Relaxed point defects in SnMg30Se32 (Amm2)

Each is one defect in a periodic cell, named by the atoms that it adds and removes. Nearby atoms may have rearranged, and its site needn't be the most stable one. Unless it was free, the lattice is the bulk crystal's, which may come from another functional.

One interstitial Ag atom (AgMg30Se32Sn, net moment 0.8 μB), relaxed in r2SCAN+rVV10 with the lattice free:
64
Lattice="0 -7.7447 -7.7427 0 -15.4893 0 -10.9519 -15.4893 -15.4854" pbc="T T T"
Se -10.934 -36.683 -21.364
Se -10.934 -25.273 -21.364
Se -10.934 -32.909 -21.299
Se -10.934 -29.047 -21.299
Mg -10.934 -30.978 -19.424
Mg -10.934 -27.08 -19.364
Ag -10.934 -23.233 -19.366
Mg -10.934 -19.386 -19.364
Se -10.934 -32.915 -17.479
Mg -8.168 -32.939 -17.466
Se -10.934 -29.04 -17.479
Mg -8.168 -29.017 -17.466
Mg -8.21 -25.148 -17.46
Mg -8.21 -21.318 -17.46
Se -10.934 -25.23 -17.395
Se -10.934 -21.236 -17.395
Se -8.154 -30.978 -15.517
Mg -10.934 -27.059 -15.513
Se -8.178 -27.113 -15.516
Mg -10.934 -23.233 -15.542
Se -8.196 -23.233 -15.51
Mg -10.934 -19.407 -15.513
Se -8.178 -19.353 -15.516
Sn -10.934 -15.488 -15.47
Se -5.458 -29.028 -13.598
Mg -8.195 -25.169 -13.588
Se -5.458 -25.165 -13.571
Mg -8.195 -21.298 -13.588
Se -5.458 -21.301 -13.571
Se -5.458 -17.438 -13.598
Mg -8.174 -29.025 -13.545
Mg -8.174 -17.441 -13.545
Mg -5.458 -23.233 -11.653
Se -8.123 -15.488 -11.66
Se -2.793 -15.488 -11.66
Se -8.199 -27.099 -11.643
Mg -5.458 -27.112 -11.641
Se -8.196 -23.233 -11.633
Se -8.199 -19.367 -11.643
Mg -5.458 -19.354 -11.641
Mg -5.458 -15.488 -11.638
Se -5.458 -25.159 -9.709
Mg -2.748 -25.194 -9.724
Se -5.458 -21.308 -9.709
Mg -2.748 -21.272 -9.724
Se -5.458 -17.437 -9.7
Mg -2.706 -17.404 -9.718
Mg -2.706 -13.573 -9.718
Se -5.458 -13.539 -9.7
Mg -5.458 -23.233 -7.761
Se -2.762 -23.233 -7.775
Se -2.738 -19.369 -7.773
Mg -5.458 -19.348 -7.774
Mg -5.458 -15.488 -7.781
Se -2.72 -15.488 -7.767
Mg -5.458 -11.629 -7.774
Se -2.738 -11.608 -7.773
Mg -2.742 -21.281 -5.803
Mg -2.721 -17.424 -5.845
Mg -2.721 -13.553 -5.845
Mg -2.742 -9.696 -5.803
Se -2.717 -19.355 -3.9
Se -2.72 -15.488 -3.891
Se -2.717 -11.622 -3.9
